Relaxed structures from a DFT study of Al on Ga's site next to interstitial F in InGaZnO4 (P2/m)

They can include metastable forms and reference structures, such as a clean host or a free molecule. Learned potentials proposed many of the starting structures, and made any amorphous part.

A periodic cell (AlFGa23In24O96Zn24, charge -1), relaxed in r2SCAN:
169
Lattice="-9.5138 3.2959 -8.5977 -2.0024 -9.8877 8.5977 -7.7605 6.5918 8.5977" pbc="T T T"
F -9.59 1.646 -6.863
O -11.491 4.983 -5.43
O -8.585 3.365 -5.327
In -10.52 0.004 -4.371
In -7.645 1.644 -4.371
In -10.522 3.292 -4.381
O -6.658 0.015 -3.289
O -12.406 3.301 -3.308
O -9.578 -1.644 -3.172
O -9.568 1.648 -3.228
Zn -12.451 0.024 -1.333
Zn -6.681 0.004 -1.311
Ga -9.56 1.65 -1.277
Zn -12.445 3.299 -1.331
Zn -6.717 3.291 -1.336
Ga -9.563 4.931 -1.26
Zn -12.431 6.571 -1.316
Ga -9.566 -1.638 -1.239
Ga -3.844 1.678 -1.232
Ga -15.281 8.235 -1.171
O -10.483 -3.284 -1.022
O -10.478 0.015 -1.036
O -4.705 -0.005 -1.007
O -10.472 3.286 -1.046
O -7.714 -1.642 -0.934
O -7.722 1.644 -0.936
O -13.479 1.662 -0.929
O -13.47 4.936 -0.925
O -15.149 8.228 0.841
O -9.539 -4.922 0.918
O -9.547 -1.635 0.916
O -3.678 -1.646 0.933
O -1.225 0.142 0.935
O -9.546 1.652 0.928
O -3.858 1.707 0.908
O -15.301 4.919 0.926
O -9.551 4.928 0.927
O -6.764 -3.286 1.016
O -12.565 -3.244 1.018
O -12.546 0.022 1.035
O -6.774 0.004 1.026
O -12.535 3.299 1.031
O -6.811 3.296 1.036
O -12.504 6.57 1.022
Ga -7.686 -4.938 1.218
Ga -13.478 -1.609 1.229
Ga -7.693 -1.645 1.211
Al -1.824 -1.649 1.222
Ga -7.704 1.64 1.237
Ga -13.465 1.664 1.226
Ga -13.454 4.943 1.234
Zn -10.593 -6.582 1.25
Zn -10.58 -3.286 1.29
Zn -4.754 -3.274 1.286
Zn -10.567 0.012 1.298
Zn -4.762 -0.022 1.285
Zn -10.564 3.286 1.327
Zn -16.356 6.574 1.258
O -2.038 -1.649 3.134
O -7.694 -4.942 3.157
O -7.703 -1.651 3.152
O -13.486 -1.634 3.17
O -13.474 1.666 3.164
O -7.71 1.654 3.182
O -13.451 4.942 3.18
O -7.718 4.94 3.204
O -13.442 8.228 3.166
O -10.62 -3.283 3.269
O -4.856 -3.304 3.268
O -10.612 0.012 3.281
O -4.861 0.013 3.269
O -16.378 3.283 3.297
O -10.602 3.302 3.31
O -4.876 3.315 3.311
O -16.343 6.513 3.285
O -10.602 6.581 3.321
In -6.765 -6.593 4.298
In -9.636 -4.933 4.291
In -3.883 -4.944 4.299
In -12.519 -3.291 4.29
In -6.753 -3.295 4.275
In -15.407 -1.644 4.343
In -9.637 -1.649 4.271
In -3.879 -1.645 4.272
In -12.521 0.004 4.276
In -6.754 0 4.278
In -15.398 1.65 4.3
In -9.639 1.645 4.33
In -3.886 1.652 4.298
In -12.511 3.302 4.307
In -6.768 3.296 4.341
In -15.392 4.933 4.325
In -12.514 6.583 4.32
In -9.632 4.94 4.36
O -8.671 -6.607 5.284
O -2.9 -6.579 5.315
O -14.414 -3.302 5.301
O -8.655 -3.296 5.29
O -2.892 -3.294 5.291
O -14.412 0.021 5.294
O -8.647 -0.028 5.286
O -14.412 3.295 5.323
O -5.846 -8.24 5.424
O -11.579 -4.95 5.401
O -5.812 -4.935 5.416
O -11.562 -1.649 5.404
O -5.803 -1.649 5.411
O -17.322 1.649 5.449
O -11.599 1.645 5.407
O -5.808 1.638 5.435
O -8.663 3.277 5.353
O -11.554 4.94 5.467
Zn -2.948 -6.541 7.292
Zn -8.704 -3.317 7.274
Ga -11.566 -1.667 7.348
Zn -8.7 -0.055 7.269
Zn -14.445 0.008 7.277
Zn -14.433 3.303 7.308
Ga -5.823 -4.929 7.359
Ga -5.812 -1.647 7.356
Ga -11.586 1.618 7.353
Ga -5.81 1.641 7.38
Ga -17.323 1.652 7.391
Zn -8.728 3.229 7.364
Ga -11.506 4.942 7.428
Zn -8.731 6.654 7.371
O -6.758 -6.558 7.54
O -12.464 -3.314 7.549
O -12.482 -0.033 7.54
O -4.014 -8.141 7.588
O -6.735 -3.284 7.557
O -15.404 -1.656 7.572
O -18.239 0.006 7.609
O -6.73 -0.009 7.566
O -9.755 1.544 7.574
O -12.454 3.293 7.587
O -6.724 3.281 7.598
O -9.726 -4.953 7.654
O -3.978 -4.895 7.667
O -9.725 -1.689 7.667
O -15.465 1.653 7.676
O -9.654 4.939 7.72
O -5.813 -4.93 9.517
O -11.556 -1.673 9.527
O -5.801 -1.653 9.523
O -11.598 1.597 9.507
O -8.978 3.148 9.534
O -8.799 -3.324 9.641
O -8.805 -0.056 9.634
O -14.523 0.005 9.618
Ga -4.021 -8.148 9.824
Ga -15.381 -1.658 9.83
Ga -9.767 1.552 9.838
Zn -6.856 -6.553 9.93
Ga -9.719 -4.958 9.857
Zn -12.551 -3.322 9.939
Zn -6.827 -3.29 9.926
Ga -9.716 -1.688 9.851
Zn -12.576 -0.036 9.926
Zn -6.828 -0.006 9.912
O -9.719 -1.669 11.795
O -9.728 1.607 11.779
O -6.876 -3.301 11.905
O -12.614 -0.019 11.905
In -8.77 -3.301 12.942
In -8.763 -0.007 12.913
In -11.646 -1.653 12.952
O -10.665 -3.291 13.961
O -7.823 -4.944 14.061

A periodic cell (AlFGa23In24O96Zn24, net moment 1 μB), relaxed in HSEsol:
169
Lattice="-9.4319 3.2695 -8.5301 -1.9852 -9.8084 8.5301 -7.6937 6.5389 8.5301" pbc="T T T"
F -9.594 1.853 -7.186
O -8.526 3.31 -5.297
O -11.385 4.944 -5.338
In -10.441 0.005 -4.342
In -7.572 1.634 -4.303
In -10.424 3.257 -4.297
O -6.612 0.006 -3.272
O -12.303 3.264 -3.285
O -9.495 -1.622 -3.159
O -9.489 1.63 -3.195
Zn -12.35 0.026 -1.334
Zn -6.643 0.001 -1.302
Ga -9.485 1.635 -1.253
Zn -12.348 3.272 -1.313
Zn -6.658 3.269 -1.321
Zn -12.323 6.52 -1.289
Ga -9.49 -1.622 -1.234
Ga -3.824 1.65 -1.206
Ga -9.478 4.89 -1.24
Ga -15.142 8.159 -1.17
O -10.393 -3.262 -1.012
O -10.396 0.012 -1.032
O -4.68 -0.008 -0.989
O -10.388 3.263 -1.047
O -7.656 -1.631 -0.92
O -13.367 1.647 -0.92
O -7.657 1.634 -0.933
O -13.363 4.901 -0.918
O -1.427 0.258 0.789
O -9.429 -4.851 0.922
O -3.707 -1.65 0.923
O -9.474 -1.619 0.91
O -9.47 1.642 0.911
O -3.859 1.73 0.906
O -15.185 4.9 0.922
O -9.474 4.886 0.913
O -14.986 8.108 0.878
O -12.473 -3.193 1.002
O -6.707 -3.249 1.015
O -12.442 0.036 1.031
O -6.727 0.008 1.023
O -12.437 3.281 1.023
O -6.762 3.271 1.025
O -12.38 6.507 1.014
Ga -7.59 -4.885 1.215
Al -1.899 -1.713 1.155
Ga -13.37 -1.561 1.231
Ga -7.635 -1.626 1.205
Ga -7.645 1.63 1.231
Ga -13.357 1.661 1.217
Ga -13.35 4.908 1.226
Zn -10.228 -6.558 1.284
Zn -4.741 -3.272 1.288
Zn -10.491 -3.247 1.294
Zn -10.481 0.016 1.29
Zn -4.742 -0.01 1.282
Zn -10.485 3.261 1.314
Zn -16.254 6.556 1.257
O -7.625 -4.905 3.142
O -7.64 -1.634 3.133
O -1.977 -1.606 3.059
O -13.362 1.656 3.144
O -13.368 -1.627 3.156
O -7.647 1.645 3.161
O -13.346 4.913 3.157
O -7.652 4.897 3.172
O -16.234 6.529 3.24
O -13.31 8.166 3.166
O -10.544 -3.262 3.254
O -4.812 -3.279 3.256
O -10.525 0.011 3.258
O -4.814 0.029 3.252
O -16.249 3.267 3.277
O -10.523 3.274 3.283
O -4.828 3.288 3.305
O -10.513 6.531 3.303
In -9.553 -4.894 4.248
In -6.696 -3.261 4.247
In -9.554 -1.631 4.236
In -3.842 -1.625 4.21
In -12.414 0.01 4.244
In -6.701 0.003 4.248
In -6.7 -6.536 4.283
In -3.854 -4.907 4.287
In -12.403 -3.251 4.309
In -15.272 -1.625 4.314
In -15.267 1.644 4.262
In -9.561 1.632 4.288
In -3.871 1.642 4.314
In -12.413 3.277 4.272
In -6.714 3.273 4.307
In -15.275 4.91 4.258
In -9.553 4.893 4.298
In -12.406 6.531 4.294
O -8.602 -6.544 5.239
O -8.586 -3.268 5.238
O -2.867 -3.247 5.231
O -14.29 0.026 5.247
O -8.58 -0.019 5.242
O -2.89 -6.547 5.304
O -14.293 -3.271 5.27
O -14.301 3.284 5.263
O -8.597 3.259 5.299
O -5.777 -8.179 5.401
O -11.466 -4.92 5.358
O -5.763 -4.889 5.373
O -11.456 -1.623 5.366
O -5.751 -1.626 5.358
O -17.18 1.627 5.403
O -11.493 1.636 5.361
O -5.773 1.633 5.401
O -11.456 4.905 5.417
Zn -8.629 -3.283 7.207
Zn -14.316 0.008 7.215
Zn -8.63 -0.046 7.21
Zn -14.321 3.279 7.23
Zn -8.602 6.521 7.246
Zn -2.925 -6.513 7.265
Ga -5.773 -4.884 7.302
Ga -11.463 -1.648 7.299
Ga -5.765 -1.627 7.29
Ga -17.165 1.644 7.323
Ga -11.485 1.607 7.293
Ga -5.772 1.633 7.338
Zn -8.649 3.198 7.284
Ga -11.444 4.895 7.35
O -6.689 -6.508 7.465
O -12.35 -3.285 7.472
O -6.677 -3.253 7.493
O -15.274 -1.638 7.53
O -12.372 -0.028 7.483
O -6.678 -0.005 7.508
O -9.666 1.551 7.545
O -12.361 3.259 7.51
O -6.678 3.269 7.543
O -3.96 -8.174 7.554
O -9.636 -4.907 7.603
O -3.94 -4.865 7.601
O -9.637 -1.669 7.616
O -18.06 0 7.595
O -15.326 1.639 7.619
O -9.6 4.875 7.687
O -5.767 -4.884 9.439
O -5.757 -1.63 9.448
O -11.499 1.587 9.435
O -11.459 -1.66 9.454
O -8.881 3.113 9.534
O -8.724 -3.293 9.579
O -8.732 -0.056 9.569
O -14.396 0.004 9.553
Ga -9.638 -4.913 9.769
Zn -6.77 -3.249 9.843
Ga -15.208 -1.66 9.778
Ga -9.632 -1.673 9.774
Zn -6.772 0.002 9.835
Ga -9.688 1.525 9.78
Ga -4.069 -7.951 9.879
Zn -6.829 -6.466 9.873
Zn -12.432 -3.298 9.868
Zn -12.462 -0.034 9.86
O -9.641 -1.651 11.711
O -9.66 1.581 11.711
O -6.808 -3.271 11.813
O -12.503 -0.018 11.827
In -8.688 -3.278 12.809
In -11.544 -1.644 12.842
In -8.695 -0.01 12.828
O -10.563 -3.284 13.829
O -7.759 -4.897 13.948

A periodic cell (AlFGa23In24O96Zn24, charge -1), relaxed in HSEsol:
169
Lattice="-9.4319 3.2695 -8.5301 -1.9852 -9.8084 8.5301 -7.6937 6.5389 8.5301" pbc="T T T"
F -9.511 1.633 -6.758
O -11.391 4.941 -5.385
O -8.51 3.342 -5.274
In -10.43 0.004 -4.338
In -7.581 1.631 -4.337
In -10.431 3.265 -4.346
O -6.6 0.015 -3.269
O -12.3 3.276 -3.286
O -9.496 -1.632 -3.151
O -9.486 1.634 -3.206
Zn -12.344 0.022 -1.326
Zn -6.624 0.003 -1.305
Ga -9.478 1.636 -1.268
Zn -12.339 3.273 -1.323
Zn -6.658 3.264 -1.328
Ga -9.481 4.892 -1.25
Zn -12.326 6.519 -1.31
Ga -9.484 -1.626 -1.231
Ga -3.809 1.662 -1.226
Ga -15.153 8.169 -1.169
O -10.392 -3.258 -1.019
O -10.387 0.014 -1.031
O -4.665 -0.005 -1.004
O -10.382 3.259 -1.04
O -7.647 -1.629 -0.926
O -13.361 1.648 -0.921
O -7.655 1.63 -0.926
O -13.353 4.897 -0.917
O -15.032 8.163 0.832
O -9.459 -4.885 0.908
O -9.465 -1.624 0.908
O -3.649 -1.633 0.924
O -1.198 0.138 0.927
O -9.465 1.638 0.919
O -3.821 1.69 0.9
O -15.172 4.882 0.915
O -9.47 4.889 0.918
O -6.707 -3.26 1.013
O -12.456 -3.22 1.015
O -12.439 0.021 1.031
O -6.716 0.002 1.022
O -12.429 3.273 1.027
O -6.752 3.269 1.031
O -12.401 6.519 1.019
Zn -10.506 -6.533 1.246
Ga -7.622 -4.899 1.211
Ga -13.361 -1.598 1.221
Ga -7.627 -1.632 1.205
Al -1.806 -1.636 1.217
Ga -13.349 1.65 1.219
Ga -7.637 1.627 1.228
Ga -13.34 4.904 1.226
Zn -10.488 -3.261 1.285
Zn -4.714 -3.248 1.281
Zn -10.476 0.011 1.291
Zn -4.721 -0.021 1.28
Zn -10.474 3.26 1.318
Zn -16.219 6.526 1.254
O -7.629 -4.902 3.138
O -13.368 -1.621 3.149
O -7.638 -1.638 3.133
O -2.029 -1.636 3.121
O -13.358 1.651 3.144
O -13.33 8.163 3.144
O -7.644 1.64 3.16
O -13.336 4.901 3.159
O -7.652 4.901 3.181
O -10.528 -3.255 3.251
O -4.816 -3.278 3.25
O -10.521 0.011 3.261
O -4.82 0.012 3.251
O -16.235 3.256 3.276
O -10.512 3.275 3.288
O -4.833 3.286 3.289
O -16.201 6.458 3.269
O -10.512 6.529 3.299
In -6.695 -3.269 4.243
In -9.555 -1.635 4.239
In -3.849 -1.632 4.243
In -12.413 0.003 4.244
In -6.697 0 4.245
In -6.708 -6.54 4.262
In -9.552 -4.893 4.261
In -3.849 -4.905 4.264
In -12.411 -3.266 4.256
In -15.274 -1.631 4.303
In -15.265 1.636 4.266
In -9.556 1.632 4.293
In -3.852 1.638 4.264
In -12.403 3.276 4.273
In -6.709 3.269 4.305
In -15.258 4.892 4.292
In -9.55 4.901 4.324
In -12.407 6.531 4.284
O -8.595 -6.554 5.238
O -8.581 -3.268 5.245
O -2.868 -3.27 5.245
O -14.29 0.018 5.246
O -8.575 -0.025 5.24
O -2.875 -6.527 5.265
O -14.291 -3.275 5.252
O -14.289 3.267 5.275
O -8.589 3.252 5.301
O -5.793 -8.174 5.376
O -11.48 -4.909 5.357
O -5.761 -4.897 5.37
O -11.463 -1.636 5.359
O -5.755 -1.636 5.366
O -17.173 1.636 5.399
O -11.497 1.632 5.361
O -5.757 1.625 5.387
O -11.456 4.901 5.419
Zn -2.921 -6.491 7.229
Zn -8.629 -3.29 7.216
Zn -8.625 -0.052 7.209
Zn -14.322 0.007 7.216
Zn -14.31 3.276 7.248
Ga -5.772 -4.891 7.299
Ga -11.467 -1.652 7.29
Ga -5.762 -1.634 7.298
Ga -17.174 1.639 7.33
Ga -11.486 1.608 7.294
Ga -5.759 1.628 7.32
Zn -8.65 3.208 7.3
Zn -8.652 6.597 7.306
Ga -11.41 4.903 7.368
O -3.975 -8.081 7.532
O -6.697 -6.508 7.479
O -12.358 -3.286 7.488
O -6.676 -3.259 7.494
O -15.274 -1.642 7.522
O -18.079 0.006 7.537
O -12.375 -0.03 7.478
O -6.671 -0.009 7.502
O -9.669 1.537 7.52
O -12.348 3.268 7.522
O -6.663 3.256 7.528
O -9.641 -4.914 7.597
O -3.941 -4.859 7.609
O -9.641 -1.673 7.609
O -15.331 1.64 7.617
O -9.573 4.9 7.656
O -5.763 -4.892 9.441
O -5.752 -1.639 9.446
O -11.497 1.587 9.43
O -11.459 -1.658 9.451
O -14.402 0.005 9.547
O -8.886 3.127 9.458
O -8.724 -3.296 9.567
O -8.728 -0.054 9.561
Ga -3.982 -8.086 9.746
Ga -9.635 -4.918 9.78
Zn -6.767 -3.264 9.849
Ga -9.632 -1.673 9.773
Ga -15.256 -1.644 9.751
Zn -12.469 -0.032 9.849
Zn -6.767 -0.004 9.837
Ga -9.679 1.544 9.758
Zn -6.794 -6.504 9.852
Zn -12.445 -3.293 9.862
O -9.635 -1.655 11.704
O -9.644 1.597 11.686
O -6.816 -3.274 11.815
O -12.506 -0.018 11.816
In -8.694 -3.274 12.838
In -11.545 -1.64 12.846
In -8.687 -0.006 12.809
O -10.573 -3.264 13.841
O -7.753 -4.904 13.942
